Relaxed surfaces of ZrRuP (Pnma)

Miller indices refer to the conventional cell with roughly a = 6.5 Å, b = 3.9 Å, c = 7.3 Å. A slab's termination, or an adsorbate's site, needn't be the most stable one. Unless it was free, the lattice is the bulk crystal's, which may come from another functional.

A (210) slab (12 P, 12 Ru and 12 Zr atoms), relaxed in RPBE with the first 18 atoms held:
36
Lattice="7.392 0 0 0 10.1606 0 0 0 21.4966" pbc="T T F"
P 2.781 2.421 6.25
P 0.915 7.502 6.25
Zr 1.368 4.826 6.586
Zr 2.328 9.907 6.586
Ru 0.516 1.966 7.019
Ru 3.18 7.047 7.019
Ru 4.086 4.247 7.221
Ru 7.002 9.328 7.221
Zr 5.078 1.468 7.573
P 6.473 3.82 7.601
Zr 6.01 6.548 7.573
P 4.615 8.9 7.601
P 0.896 0.393 8.747
P 2.799 5.473 8.747
Zr 2.355 2.735 8.986
Zr 1.341 7.815 8.986
Ru 0.446 4.956 9.368
Ru 3.25 10.037 9.368
Ru 6.92 2.223 9.68
Ru 4.168 7.303 9.68
Zr 5.04 4.411 9.967
Zr 6.048 9.492 9.967
P 4.584 1.663 10.225
P 6.504 6.743 10.225
Zr 1.373 0.611 11.418
P 0.935 3.347 11.401
Zr 2.323 5.691 11.418
P 2.761 8.428 11.401
Ru 3.309 2.904 11.761
Ru 0.387 7.984 11.761
Ru 4.204 0.116 11.975
Ru 6.884 5.196 11.975
Zr 6.021 2.33 12.388
Zr 5.067 7.41 12.388
P 4.622 4.728 12.719
P 6.466 9.808 12.719

A (210) slab with H added as an adsorbate (1 H, 12 P, 12 Ru and 12 Zr atoms), relaxed in RPBE with the first 18 atoms held:
37
Lattice="7.392 0 0 0 10.1606 0 0 0 21.4966" pbc="T T F"
P 2.781 2.421 6.25
P 0.915 7.502 6.25
Zr 1.368 4.826 6.586
Zr 2.328 9.907 6.586
Ru 0.516 1.966 7.019
Ru 3.18 7.047 7.019
Ru 4.086 4.247 7.221
Ru 7.002 9.328 7.221
Zr 5.078 1.468 7.573
P 6.473 3.82 7.601
Zr 6.01 6.548 7.573
P 4.615 8.9 7.601
P 0.896 0.393 8.747
P 2.799 5.473 8.747
Zr 2.355 2.735 8.986
Zr 1.341 7.815 8.986
Ru 0.446 4.956 9.368
Ru 3.25 10.037 9.368
Ru 6.914 2.215 9.688
Ru 4.167 7.3 9.671
Zr 5.039 4.398 9.944
Zr 6.046 9.494 9.941
P 4.563 1.664 10.243
P 6.499 6.742 10.22
Zr 1.37 0.601 11.425
P 0.931 3.36 11.384
Zr 2.345 5.684 11.413
P 2.774 8.427 11.388
Ru 0.398 7.986 11.742
Ru 3.294 2.898 11.834
Ru 4.203 0.117 12.043
Ru 6.894 5.208 11.973
Zr 6.029 2.331 12.395
Zr 5.08 7.424 12.381
P 4.638 4.73 12.682
P 6.475 9.798 12.68
H 2.979 1.296 12.753

A (210) slab with H added as an adsorbate (1 H, 12 P, 12 Ru and 12 Zr atoms), relaxed in RPBE with the first 18 atoms held:
37
Lattice="7.392 0 0 0 10.1606 0 0 0 21.4966" pbc="T T F"
P 2.781 2.421 6.25
P 0.915 7.502 6.25
Zr 1.368 4.826 6.586
Zr 2.328 9.907 6.586
Ru 0.516 1.966 7.019
Ru 3.18 7.047 7.019
Ru 4.086 4.247 7.221
Ru 7.002 9.328 7.221
Zr 5.078 1.468 7.573
P 6.473 3.82 7.601
Zr 6.01 6.548 7.573
P 4.615 8.9 7.601
P 0.896 0.393 8.747
P 2.799 5.473 8.747
Zr 2.355 2.735 8.986
Zr 1.341 7.815 8.986
Ru 0.446 4.956 9.368
Ru 3.25 10.037 9.368
Ru 6.919 2.213 9.666
Ru 4.177 7.302 9.701
Zr 5.039 4.423 9.96
Zr 6.053 9.474 9.957
P 4.592 1.652 10.226
P 6.537 6.742 10.232
Zr 1.345 0.609 11.415
P 0.908 3.353 11.376
Zr 2.329 5.69 11.426
P 2.746 8.437 11.398
Ru 3.294 2.902 11.736
Ru 0.396 7.973 11.848
Ru 4.201 0.109 11.973
Ru 6.898 5.201 12.032
Zr 6.008 2.354 12.391
Zr 5.075 7.406 12.403
P 4.595 4.718 12.698
P 6.454 9.84 12.697
H 7.177 6.702 13.064

A (210) slab with OH added as an adsorbate (1 H, 1 O, 12 P, 12 Ru and 12 Zr atoms), relaxed in RPBE with the first 18 atoms held:
38
Lattice="7.392 0 0 0 10.1606 0 0 0 21.4966" pbc="T T F"
P 2.781 2.421 6.25
P 0.915 7.502 6.25
Zr 1.368 4.826 6.586
Zr 2.328 9.907 6.586
Ru 0.516 1.966 7.019
Ru 3.18 7.047 7.019
Ru 4.086 4.247 7.221
Ru 7.002 9.328 7.221
Zr 5.078 1.468 7.573
P 6.473 3.82 7.601
Zr 6.01 6.548 7.573
P 4.615 8.9 7.601
P 0.896 0.393 8.747
P 2.799 5.473 8.747
Zr 2.355 2.735 8.986
Zr 1.341 7.815 8.986
Ru 0.446 4.956 9.368
Ru 3.25 10.037 9.368
Ru 6.917 2.23 9.67
Ru 4.165 7.286 9.651
Zr 5.042 4.409 9.94
Zr 6.047 9.49 9.989
P 4.588 1.665 10.223
P 6.459 6.761 10.285
Zr 1.401 0.622 11.399
P 0.937 3.379 11.371
Zr 2.359 5.711 11.407
P 2.827 8.436 11.371
Ru 3.299 2.9 11.747
Ru 0.441 7.989 11.761
Ru 4.236 0.136 11.973
Ru 6.881 5.228 11.972
Zr 6.041 2.335 12.374
P 4.633 4.682 12.676
Zr 5.075 7.467 12.722
P 6.546 9.858 12.672
O 4.796 7.46 14.656
H 4.37 7.015 15.398

A (210) slab with OH added as an adsorbate (1 H, 1 O, 12 P, 12 Ru and 12 Zr atoms), relaxed in RPBE with the first 18 atoms held:
38
Lattice="7.392 0 0 0 10.1606 0 0 0 21.4966" pbc="T T F"
P 2.781 2.421 6.25
P 0.915 7.502 6.25
Zr 1.368 4.826 6.586
Zr 2.328 9.907 6.586
Ru 0.516 1.966 7.019
Ru 3.18 7.047 7.019
Ru 4.086 4.247 7.221
Ru 7.002 9.328 7.221
Zr 5.078 1.468 7.573
P 6.473 3.82 7.601
Zr 6.01 6.548 7.573
P 4.615 8.9 7.601
P 0.896 0.393 8.747
P 2.799 5.473 8.747
Zr 2.355 2.735 8.986
Zr 1.341 7.815 8.986
Ru 0.446 4.956 9.368
Ru 3.25 10.037 9.368
Ru 6.91 2.221 9.679
Ru 4.142 7.239 9.757
Zr 5.053 4.39 9.943
Zr 6.048 9.483 9.961
P 4.584 1.663 10.212
P 6.506 6.743 10.25
P 2.752 8.563 11.218
Zr 1.37 0.668 11.438
P 0.951 3.378 11.383
Zr 2.403 5.696 11.628
Ru 0.445 8.037 11.703
Ru 3.297 2.883 11.751
Ru 4.228 0.105 11.967
Ru 6.945 5.249 11.979
Zr 6.085 2.262 12.36
Zr 5 7.323 12.461
P 4.782 4.55 12.69
P 6.474 9.744 12.708
O 3.096 6.838 13.466
H 2.493 7.577 13.678
